Relaxed structures from a DFT study of Be on Al's site at the I1 stacking fault on (0001) in AlN (P63mc)

They can include metastable forms and reference structures, such as a clean host or a free molecule. Learned potentials proposed many of the starting structures, and made any amorphous part.

A guest at one site (Al131BeN132, charge -1), relaxed in r2SCAN:
264
Lattice="9.3213 -5.3817 0 0 10.7633 0 -1.5536 0.8969 27.4203" pbc="T T T"
N 4.662 -2.691 1.876
N 7.768 -2.69 1.875
N 0 0 1.875
N 3.108 0 1.875
N 6.215 0 1.876
N 1.554 2.692 1.875
N 4.662 2.691 1.875
N 7.768 2.691 1.876
N 0.001 5.383 1.876
N 3.108 5.383 1.876
N 6.214 5.382 1.876
N 1.554 8.073 1.875
Al 7.768 -4.484 2.474
Al 3.108 -1.794 2.474
Al 6.215 -1.793 2.476
Al 1.554 0.897 2.473
Al 4.662 0.898 2.474
Al 7.768 0.897 2.476
Al 0 3.588 2.474
Al 3.108 3.588 2.474
Al 6.215 3.588 2.476
Al 1.554 6.279 2.476
Al 4.661 6.279 2.476
Al 0.001 8.969 2.474
N 7.768 -4.484 4.368
N 3.108 -1.794 4.368
N 6.214 -1.793 4.371
N 1.554 0.897 4.366
N 4.662 0.898 4.368
N 7.768 0.897 4.371
N 0 3.589 4.368
N 3.108 3.589 4.368
N 6.215 3.588 4.371
N 1.554 6.279 4.371
N 4.661 6.279 4.371
N 0.001 8.969 4.368
Al 4.66 -2.69 4.974
Al 7.769 -2.691 4.974
Al 0 0 4.969
Al 3.108 0 4.969
Al 6.214 0.001 4.974
Al 1.554 2.691 4.969
Al 4.661 2.691 4.974
Al 7.769 2.692 4.974
Al 0 5.381 4.974
Al 3.108 5.381 4.974
Al 6.215 5.383 4.974
Al 1.554 8.073 4.974
N 4.66 -2.69 6.867
N 7.769 -2.691 6.866
N 0 0 6.857
N 3.108 0 6.857
N 6.214 0.001 6.867
N 1.554 2.692 6.857
N 4.66 2.691 6.866
N 7.769 2.692 6.867
N 0 5.381 6.867
N 3.108 5.381 6.867
N 6.216 5.383 6.867
N 1.554 8.074 6.866
Al 7.774 -4.486 7.474
Al 3.106 -1.788 7.474
Al 6.215 -1.794 7.471
Al 1.554 0.897 7.465
Al 4.656 0.896 7.474
Al 7.768 0.897 7.472
Al 0.005 3.584 7.474
Al 3.103 3.584 7.474
Al 6.214 3.588 7.471
Al 1.554 6.28 7.471
Al 4.661 6.279 7.472
Al 0.002 8.975 7.474
N 1.554 0.897 9.338
N 7.775 -4.485 9.363
N 3.105 -1.787 9.363
N 6.214 -1.793 9.361
N 4.654 0.896 9.363
N 7.768 0.897 9.364
N 0.005 3.583 9.363
N 3.103 3.583 9.363
N 6.215 3.589 9.361
N 1.554 6.278 9.361
N 4.661 6.279 9.364
N 0.003 8.976 9.363
Al 4.655 -2.685 9.965
Al 7.771 -2.692 9.965
Al 0.024 0.014 10.001
Al 3.084 0.014 10.001
Al 6.207 0.003 9.965
Al 1.554 2.664 10.001
Al 4.659 2.69 9.965
Al 7.774 2.696 9.965
Al 0.002 5.374 9.965
Al 3.106 5.374 9.965
Al 6.222 5.385 9.965
Al 1.554 8.076 9.965
N 4.652 -2.685 11.857
N 7.763 -2.688 11.855
N 0.047 0.027 11.873
N 3.061 0.027 11.873
N 6.205 0.006 11.857
N 1.554 2.638 11.873
N 4.666 2.694 11.855
N 7.778 2.697 11.857
N 0 5.371 11.857
N 3.108 5.371 11.857
N 6.224 5.388 11.857
N 1.554 8.067 11.855
Al 7.812 -4.489 12.441
Al 3.089 -1.754 12.441
Al 6.212 -1.792 12.443
Al 4.617 0.893 12.441
Al 7.768 0.897 12.442
Al 0.026 3.552 12.441
Al 3.082 3.552 12.441
Al 6.218 3.59 12.443
Al 1.554 6.275 12.443
Al 4.661 6.279 12.442
Al 0.019 9.01 12.441
Be 1.554 0.897 12.46
N 1.554 0.897 14.323
N 7.767 -4.484 14.358
N 3.107 -1.795 14.358
N 6.213 -1.793 14.357
N 4.662 0.898 14.358
N 7.768 0.897 14.357
N -0.001 3.589 14.358
N 3.109 3.589 14.358
N 6.216 3.589 14.357
N 1.554 6.277 14.357
N 4.661 6.279 14.357
N 0.001 8.969 14.358
Al 6.219 -3.588 14.948
Al 1.554 -0.867 14.922
Al 4.657 -0.894 14.947
Al 7.771 -0.9 14.948
Al 0.026 1.779 14.922
Al 3.082 1.78 14.922
Al 6.211 1.793 14.948
Al 1.554 4.48 14.947
Al 4.658 4.482 14.948
Al 7.773 4.488 14.947
Al 0.002 7.18 14.948
Al 3.106 7.18 14.948
N 1.554 -0.897 16.846
N 0 1.794 16.846
N 3.108 1.794 16.846
N 6.214 -3.587 16.853
N 4.661 -0.897 16.853
N 7.767 -0.896 16.853
N 6.216 1.795 16.853
N 1.554 4.485 16.853
N 4.662 4.486 16.853
N 7.768 4.485 16.853
N 0 7.175 16.853
N 3.108 7.175 16.853
Al 7.772 -4.482 17.427
Al 3.104 -1.791 17.427
Al 6.214 -1.793 17.432
Al 1.554 0.897 17.42
Al 4.658 0.899 17.427
Al 7.768 0.897 17.433
Al 0 3.584 17.427
Al 3.108 3.584 17.427
Al 6.215 3.589 17.432
Al 1.554 6.278 17.432
Al 4.661 6.279 17.433
Al 0.004 8.972 17.427
N 7.768 -4.484 19.336
N 3.107 -1.794 19.336
N 6.215 -1.794 19.338
N 1.554 0.897 19.334
N 4.661 0.898 19.336
N 7.768 0.897 19.339
N 0 3.588 19.336
N 3.108 3.588 19.336
N 6.215 3.588 19.338
N 1.554 6.279 19.338
N 4.661 6.279 19.339
N 0.001 8.97 19.336
Al 6.215 -3.588 19.92
Al 1.554 -0.895 19.917
Al 4.66 -0.896 19.918
Al 7.769 -0.897 19.92
Al 0.001 1.794 19.917
Al 3.107 1.794 19.917
Al 6.214 1.794 19.92
Al 1.554 4.484 19.919
Al 4.661 4.485 19.92
Al 7.769 4.486 19.919
Al 0.001 7.177 19.92
Al 3.108 7.177 19.92
N 6.215 -3.587 21.825
N 1.554 -0.896 21.823
N 4.661 -0.896 21.824
N 7.768 -0.897 21.825
N 0.001 1.794 21.823
N 3.108 1.794 21.823
N 6.215 1.794 21.825
N 1.554 4.485 21.824
N 4.661 4.485 21.825
N 7.768 4.485 21.824
N 0.001 7.176 21.825
N 3.108 7.176 21.825
Al 7.769 -4.484 22.411
Al 3.107 -1.793 22.41
Al 6.215 -1.793 22.411
Al 1.554 0.897 22.41
Al 4.661 0.897 22.41
Al 7.768 0.897 22.411
Al 0.001 3.588 22.411
Al 3.107 3.588 22.41
Al 6.215 3.588 22.411
Al 1.554 6.279 22.411
Al 4.661 6.279 22.411
Al 0.001 8.97 22.41
N 7.768 -4.484 24.313
N 3.108 -1.793 24.313
N 6.215 -1.793 24.313
N 1.554 0.897 24.313
N 4.661 0.897 24.313
N 7.768 0.897 24.313
N 0.001 3.588 24.313
N 3.108 3.588 24.313
N 6.215 3.588 24.313
N 1.554 6.279 24.313
N 4.661 6.279 24.313
N 0.001 8.97 24.313
Al 6.215 -3.587 24.904
Al 1.554 -0.896 24.904
Al 4.661 -0.896 24.904
Al 7.768 -0.896 24.904
Al 0.001 1.794 24.904
Al 3.108 1.794 24.904
Al 6.215 1.794 24.904
Al 1.554 4.485 24.904
Al 4.661 4.485 24.904
Al 7.768 4.485 24.904
Al 0.001 7.176 24.904
Al 3.108 7.176 24.904
N 6.215 -3.587 26.804
N 1.554 -0.897 26.804
N 4.661 -0.896 26.803
N 7.768 -0.896 26.804
N 0.001 1.794 26.804
N 3.108 1.794 26.804
N 6.215 1.794 26.804
N 1.554 4.485 26.804
N 4.661 4.485 26.803
N 7.768 4.485 26.804
N 0.001 7.176 26.803
N 3.108 7.176 26.804
Al 3.108 -1.794 27.399
Al 6.215 -1.793 27.399
Al -1.553 0.897 27.398
Al 1.554 0.897 27.398
Al 4.661 0.897 27.399
Al 0.001 3.588 27.398
Al 3.108 3.588 27.399
Al 6.215 3.588 27.399
Al -1.553 6.279 27.399
Al 1.554 6.279 27.399
Al 4.661 6.279 27.399
Al 0.001 8.97 27.399

A guest at one site (Al131BeN132, charge -1), relaxed in r2SCAN:
264
Lattice="9.3213 -5.3817 0 0 10.7633 0 -1.5536 0.8969 27.4203" pbc="T T T"
N 4.661 -2.691 1.874
N 7.768 -2.691 1.874
N 0.001 -0.001 1.874
N 3.108 0 1.874
N 6.215 0 1.874
N 1.554 2.69 1.874
N 4.661 2.69 1.874
N 7.768 2.69 1.874
N 0.001 5.381 1.874
N 3.108 5.381 1.874
N 6.215 5.381 1.874
N 1.554 8.072 1.874
Al 7.768 -4.485 2.469
Al 3.108 -1.794 2.47
Al 6.215 -1.794 2.469
Al 1.554 0.896 2.469
Al 4.661 0.897 2.47
Al 7.768 0.897 2.469
Al 0.001 3.587 2.469
Al 3.108 3.587 2.469
Al 6.215 3.587 2.47
Al 1.554 6.278 2.47
Al 4.661 6.278 2.469
Al 0.001 8.969 2.469
N 7.768 -4.485 4.366
N 3.108 -1.794 4.367
N 6.214 -1.794 4.367
N 1.554 0.896 4.366
N 4.661 0.897 4.367
N 7.768 0.896 4.367
N 0.001 3.587 4.366
N 3.108 3.588 4.367
N 6.215 3.587 4.367
N 1.554 6.278 4.367
N 4.661 6.278 4.367
N 0.001 8.969 4.367
Al 4.661 -2.691 4.967
Al 7.768 -2.691 4.966
Al 0.001 -0.001 4.966
Al 3.108 0 4.966
Al 6.215 0 4.967
Al 1.554 2.69 4.966
Al 4.661 2.69 4.967
Al 7.768 2.69 4.967
Al 0.001 5.381 4.966
Al 3.108 5.381 4.967
Al 6.215 5.381 4.966
Al 1.554 8.072 4.967
N 4.661 -2.691 6.862
N 7.768 -2.691 6.859
N 0.001 -0.001 6.859
N 3.107 0 6.861
N 6.215 0 6.862
N 1.554 2.69 6.859
N 4.662 2.691 6.862
N 7.768 2.69 6.862
N 0.001 5.381 6.86
N 3.108 5.381 6.862
N 6.215 5.381 6.86
N 1.554 8.072 6.862
Al 7.769 -4.485 7.464
Al 3.107 -1.793 7.466
Al 6.216 -1.795 7.465
Al 1.553 0.897 7.464
Al 4.66 0.896 7.466
Al 7.769 0.896 7.466
Al 0.001 3.586 7.464
Al 3.107 3.587 7.465
Al 6.215 3.588 7.466
Al 1.553 6.277 7.466
Al 4.662 6.278 7.466
Al 0.001 8.97 7.465
N 7.77 -4.484 9.354
N 3.106 -1.792 9.358
N 6.215 -1.795 9.357
N 1.552 0.897 9.354
N 4.659 0.897 9.358
N 7.769 0.894 9.358
N 0.001 3.585 9.354
N 3.107 3.587 9.357
N 6.216 3.589 9.358
N 1.553 6.276 9.358
N 4.664 6.278 9.358
N 0.001 8.97 9.357
Al 4.661 -2.69 9.962
Al 7.771 -2.693 9.968
Al 0.001 0.002 9.968
Al 3.101 0.003 9.969
Al 6.213 -0.001 9.962
Al 1.552 2.689 9.968
Al 4.662 2.692 9.962
Al 7.769 2.689 9.962
Al 0.001 5.374 9.969
Al 3.109 5.381 9.962
Al 6.221 5.385 9.969
Al 1.553 8.071 9.962
N 4.658 -2.688 11.853
N 7.767 -2.691 11.853
N 3.097 0.005 11.86
N 6.21 0.001 11.853
N 1.555 2.691 11.853
N 4.665 2.694 11.853
N 7.77 2.686 11.853
N 0.001 5.369 11.86
N 3.112 5.382 11.853
N 6.225 5.387 11.86
N 1.553 8.067 11.853
N 0.001 10.762 11.853
Al 7.788 -4.474 12.501
Al 3.102 -1.789 12.457
Al 6.217 -1.795 12.455
Al 1.535 0.908 12.501
Al 4.654 0.899 12.457
Al 7.77 0.889 12.457
Al 0.001 3.565 12.501
Al 3.106 3.586 12.455
Al 6.22 3.592 12.457
Al 1.553 6.271 12.457
Al 4.668 6.28 12.457
Al 0.001 8.971 12.455
N 7.81 -4.461 14.383
N 3.098 -1.79 14.361
N 6.209 -1.791 14.357
N 1.513 0.921 14.383
N 4.653 0.902 14.361
N 7.768 0.886 14.361
N 0.001 3.539 14.383
N 3.114 3.591 14.357
N 6.224 3.592 14.361
N 1.555 6.268 14.361
N 4.67 6.284 14.361
N 0.001 8.962 14.357
Al 6.256 -3.59 14.957
Al 1.535 -0.861 14.957
Al 4.658 -0.895 14.958
Al 7.791 -0.932 14.957
Be 0.001 1.793 14.973
Al 3.066 1.792 14.957
Al 6.215 1.793 14.959
Al 1.532 4.449 14.957
Al 4.665 4.486 14.958
Al 7.788 4.521 14.957
Al 0.001 7.171 14.958
Al 3.108 7.175 14.959
N 0.001 1.793 16.811
N 6.212 -3.585 16.859
N 4.659 -0.896 16.858
N 7.764 -0.897 16.859
N 3.11 1.796 16.859
N 6.215 1.793 16.859
N 1.558 4.485 16.859
N 4.663 4.485 16.858
N 7.77 4.48 16.859
N 0.001 7.173 16.858
N 3.108 7.175 16.859
N 1.553 9.862 16.859
Al 7.794 -4.47 17.4
Al 3.104 -1.792 17.436
Al 6.216 -1.795 17.436
Al 1.528 0.911 17.4
Al 4.657 0.899 17.436
Al 7.769 0.891 17.436
Al 0.001 3.557 17.4
Al 3.107 3.587 17.436
Al 6.219 3.59 17.436
Al 1.554 6.273 17.436
Al 4.666 6.28 17.436
Al 0.001 8.97 17.436
N 7.769 -4.485 19.329
N 3.108 -1.795 19.342
N 6.214 -1.794 19.342
N 1.554 0.897 19.329
N 4.662 0.896 19.342
N 7.768 0.897 19.342
N 0.001 3.587 19.329
N 3.109 3.588 19.342
N 6.214 3.587 19.342
N 1.554 6.279 19.342
N 4.661 6.278 19.342
N 0.001 8.967 19.342
Al 6.22 -3.59 19.914
Al 1.554 -0.892 19.914
Al 4.661 -0.898 19.922
Al 7.773 -0.9 19.914
Al 0.001 1.793 19.905
Al 3.103 1.791 19.914
Al 6.215 1.793 19.922
Al 1.55 4.481 19.914
Al 4.661 4.484 19.922
Al 7.769 4.49 19.914
Al 0.001 7.175 19.922
Al 3.108 7.175 19.922
N 6.215 -3.589 21.824
N 1.554 -0.897 21.824
N 4.661 -0.897 21.828
N 7.769 -0.898 21.824
N 0.001 1.793 21.82
N 3.107 1.793 21.824
N 6.215 1.793 21.828
N 1.554 4.484 21.824
N 4.661 4.484 21.828
N 7.768 4.485 21.824
N 0.001 7.175 21.828
N 3.108 7.175 21.828
Al 7.77 -4.484 22.406
Al 3.107 -1.794 22.409
Al 6.216 -1.795 22.407
Al 1.553 0.897 22.406
Al 4.66 0.897 22.409
Al 7.768 0.895 22.409
Al 0.001 3.586 22.406
Al 3.107 3.587 22.407
Al 6.216 3.588 22.409
Al 1.554 6.277 22.409
Al 4.662 6.279 22.409
Al 0.001 8.97 22.407
N 7.769 -4.485 24.312
N 3.107 -1.794 24.314
N 6.215 -1.794 24.313
N 1.554 0.897 24.312
N 4.661 0.897 24.314
N 7.768 0.896 24.314
N 0.001 3.587 24.312
N 3.108 3.587 24.313
N 6.215 3.588 24.314
N 1.554 6.278 24.314
N 4.662 6.278 24.314
N 0.001 8.969 24.313
Al 6.215 -3.588 24.9
Al 1.554 -0.897 24.9
Al 4.661 -0.897 24.9
Al 7.769 -0.898 24.9
Al 0.001 1.793 24.9
Al 3.107 1.793 24.9
Al 6.215 1.793 24.9
Al 1.554 4.484 24.9
Al 4.661 4.484 24.9
Al 7.769 4.485 24.9
Al 0.001 7.175 24.9
Al 3.108 7.175 24.9
N 6.215 -3.588 26.803
N 1.554 -0.897 26.803
N 4.661 -0.897 26.803
N 7.768 -0.897 26.803
N 0.001 1.793 26.803
N 3.108 1.793 26.803
N 6.215 1.793 26.803
N 1.554 4.484 26.803
N 4.661 4.484 26.803
N 7.768 4.484 26.803
N 0.001 7.175 26.803
N 3.108 7.175 26.803
Al 3.108 -1.794 27.394
Al 6.215 -1.794 27.394
Al -1.553 0.896 27.394
Al 1.554 0.897 27.394
Al 4.661 0.897 27.394
Al 0.001 3.587 27.394
Al 3.108 3.587 27.394
Al 6.215 3.587 27.394
Al -1.553 6.278 27.394
Al 1.554 6.278 27.394
Al 4.661 6.278 27.394
Al 0.001 8.969 27.394

A guest at one site (Al131BeN132, charge -1), relaxed in r2SCAN:
264
Lattice="9.3213 -5.3817 0 0 10.7633 0 -1.5536 0.8969 27.4203" pbc="T T T"
N 4.661 -2.691 1.881
N 7.767 -2.691 1.878
N -0.001 0 1.878
N 3.108 0 1.878
N 6.215 0 1.881
N 1.554 2.691 1.876
N 4.661 2.69 1.878
N 7.768 2.691 1.881
N 0 5.382 1.878
N 3.107 5.382 1.878
N 6.214 5.381 1.881
N 1.554 8.073 1.881
Al 7.768 -4.485 2.484
Al 3.107 -1.793 2.484
Al 6.215 -1.795 2.484
Al 1.554 0.897 2.48
Al 4.66 0.897 2.484
Al 7.769 0.896 2.484
Al 0 3.588 2.48
Al 3.107 3.588 2.48
Al 6.213 3.587 2.484
Al 1.554 6.278 2.484
Al 4.66 6.278 2.484
Al 0 8.97 2.484
N 7.769 -4.484 4.376
N 3.107 -1.793 4.377
N 6.215 -1.795 4.377
N 1.554 0.897 4.367
N 4.66 0.897 4.376
N 7.769 0.896 4.377
N 0 3.588 4.367
N 3.107 3.588 4.367
N 6.213 3.587 4.377
N 1.554 6.277 4.376
N 4.659 6.278 4.377
N 0 8.971 4.377
Al 4.661 -2.691 4.982
Al 7.774 -2.689 4.985
Al 0.005 0.004 4.985
Al 3.103 0.004 4.985
Al 6.214 0 4.981
Al 1.554 2.691 4.977
Al 4.655 2.693 4.985
Al 7.768 2.691 4.982
Al 0.001 5.376 4.985
Al 3.106 5.376 4.985
Al 6.215 5.382 4.981
Al 1.554 8.072 4.981
N 4.661 -2.691 6.874
N 7.775 -2.69 6.874
N 0.005 0.006 6.874
N 3.103 0.006 6.874
N 6.215 -0.001 6.871
N 1.554 2.691 6.851
N 4.654 2.692 6.874
N 7.768 2.691 6.874
N 0.003 5.375 6.874
N 3.105 5.375 6.874
N 6.213 5.381 6.871
N 1.554 8.074 6.871
Al 7.77 -4.484 7.474
Al 3.106 -1.786 7.475
Al 6.222 -1.797 7.475
Al 1.554 0.924 7.515
Al 4.659 0.898 7.474
Al 7.774 0.892 7.475
Al 0.024 3.574 7.515
Al 3.084 3.574 7.515
Al 6.207 3.585 7.475
Al 1.554 6.276 7.474
Al 4.655 6.274 7.475
Al 0.001 8.977 7.475
N 3.107 -1.783 9.366
N 6.224 -1.8 9.366
N 1.554 0.948 9.387
N 4.667 0.893 9.363
N 7.777 0.892 9.366
N 0.045 3.562 9.387
N 3.063 3.562 9.387
N 6.205 3.582 9.366
N 1.554 6.286 9.363
N 4.651 6.273 9.366
N 7.761 6.275 9.363
N 0 8.98 9.366
Al 7.81 -2.689 9.949
Al 0.023 0.036 9.949
Al 3.085 0.036 9.949
Al 4.619 2.692 9.949
Al 0.02 5.344 9.949
Al 3.088 5.344 9.949
Al 4.661 -2.691 9.951
Al 6.218 -0.002 9.952
Be 1.554 2.691 9.982
Al 7.768 2.691 9.951
Al 6.21 5.379 9.952
Al 1.554 8.077 9.952
N 1.554 2.691 11.805
N 4.661 -2.691 11.852
N 7.766 -2.694 11.852
N 3.111 0 11.852
N 6.217 -0.001 11.853
N 4.663 2.688 11.852
N 7.768 2.691 11.852
N 0.002 5.385 11.852
N 3.106 5.385 11.852
N 6.212 5.38 11.853
N 1.554 8.075 11.853
N -0.004 10.763 11.852
Al 7.769 -4.484 12.431
Al 3.107 -1.788 12.431
Al 6.219 -1.797 12.431
Al 1.554 0.926 12.395
Al 4.66 0.897 12.431
Al 7.773 0.894 12.431
Al 0.025 3.573 12.395
Al 3.082 3.573 12.395
Al 6.21 3.585 12.431
Al 1.554 6.277 12.431
Al 4.656 6.276 12.431
Al 0 8.975 12.431
N 1.554 0.898 14.339
N 0.001 3.587 14.339
N 3.106 3.587 14.339
N 3.108 -1.794 14.351
N 6.214 -1.795 14.351
N 4.662 0.896 14.352
N 7.768 0.897 14.351
N 6.214 3.587 14.351
N 1.554 6.28 14.352
N 4.66 6.279 14.351
N 7.766 6.278 14.352
N -0.001 8.97 14.351
Al 6.214 -3.588 14.944
Al 1.554 -0.891 14.937
Al 4.661 -0.897 14.944
Al 7.773 -0.9 14.937
Al 0.004 1.796 14.934
Al 3.103 1.796 14.934
Al 6.214 1.793 14.944
Al 1.554 4.48 14.934
Al 4.655 4.481 14.937
Al 7.767 4.485 14.944
Al 0.001 7.176 14.944
Al 3.107 7.176 14.944
N 6.214 -3.588 16.849
N 1.554 -0.896 16.846
N 4.661 -0.897 16.849
N 7.768 -0.897 16.846
N 0 1.794 16.844
N 3.107 1.794 16.844
N 6.214 1.794 16.849
N 1.554 4.484 16.844
N 4.66 4.484 16.846
N 7.768 4.484 16.849
N 0 7.176 16.849
N 3.107 7.176 16.849
Al 7.769 -4.484 17.429
Al 3.106 -1.793 17.43
Al 6.215 -1.794 17.43
Al 1.554 0.898 17.427
Al 4.659 0.898 17.429
Al 7.768 0.896 17.43
Al 0.001 3.587 17.427
Al 3.106 3.587 17.427
Al 6.213 3.588 17.43
Al 1.554 6.277 17.429
Al 4.661 6.278 17.43
Al 0.001 8.97 17.43
N 7.768 -4.485 19.334
N 3.107 -1.794 19.335
N 6.215 -1.794 19.335
N 1.554 0.897 19.333
N 4.66 0.897 19.334
N 7.768 0.897 19.335
N 0 3.588 19.333
N 3.107 3.588 19.333
N 6.214 3.588 19.335
N 1.554 6.278 19.334
N 4.661 6.278 19.335
N 0 8.969 19.335
Al 6.214 -3.588 19.921
Al 1.554 -0.897 19.921
Al 4.661 -0.897 19.921
Al 7.768 -0.897 19.921
Al 0 1.794 19.92
Al 3.107 1.794 19.92
Al 6.214 1.794 19.921
Al 1.554 4.484 19.92
Al 4.66 4.484 19.921
Al 7.768 4.485 19.921
Al 0 7.175 19.921
Al 3.107 7.175 19.921
N 6.214 -3.588 21.823
N 1.554 -0.897 21.823
N 4.661 -0.897 21.823
N 7.768 -0.897 21.823
N 0 1.794 21.823
N 3.107 1.794 21.823
N 6.214 1.794 21.823
N 1.554 4.485 21.823
N 4.661 4.484 21.823
N 7.768 4.485 21.823
N 0 7.175 21.823
N 3.107 7.175 21.823
Al 7.768 -4.485 22.414
Al 3.107 -1.794 22.414
Al 6.214 -1.794 22.414
Al 1.554 0.897 22.414
Al 4.661 0.897 22.414
Al 7.768 0.897 22.414
Al 0 3.588 22.414
Al 3.107 3.588 22.414
Al 6.214 3.588 22.414
Al 1.554 6.279 22.414
Al 4.661 6.278 22.414
Al 0 8.969 22.414
N 7.768 -4.485 24.314
N 3.107 -1.794 24.314
N 6.214 -1.794 24.314
N 1.554 0.897 24.314
N 4.661 0.897 24.314
N 7.768 0.897 24.314
N 0 3.588 24.314
N 3.107 3.588 24.314
N 6.214 3.588 24.314
N 1.554 6.279 24.314
N 4.661 6.278 24.314
N 0 8.969 24.314
Al 6.214 -3.588 24.909
Al 1.554 -0.897 24.909
Al 4.661 -0.897 24.909
Al 7.768 -0.897 24.908
Al 0 1.794 24.909
Al 3.107 1.794 24.909
Al 6.214 1.794 24.909
Al 1.554 4.485 24.909
Al 4.661 4.485 24.909
Al 7.768 4.484 24.909
Al 0 7.176 24.909
Al 3.107 7.176 24.909
N 6.214 -3.588 26.805
N 1.554 -0.898 26.806
N 4.66 -0.897 26.806
N 7.767 -0.897 26.805
N 0 1.793 26.805
N 3.108 1.794 26.806
N 6.214 1.794 26.806
N 1.554 4.485 26.805
N 4.661 4.485 26.806
N 7.768 4.484 26.806
N 0 7.176 26.806
N 3.108 7.176 26.806
Al 7.767 -4.485 27.405
Al 3.107 -1.794 27.407
Al 6.214 -1.794 27.405
Al 1.554 0.897 27.405
Al 4.661 0.897 27.407
Al 0 3.588 27.403
Al 3.108 3.587 27.405
Al 6.214 3.588 27.407
Al -1.553 6.279 27.405
Al 1.554 6.279 27.405
Al 4.661 6.279 27.407
Al 0 8.969 27.407
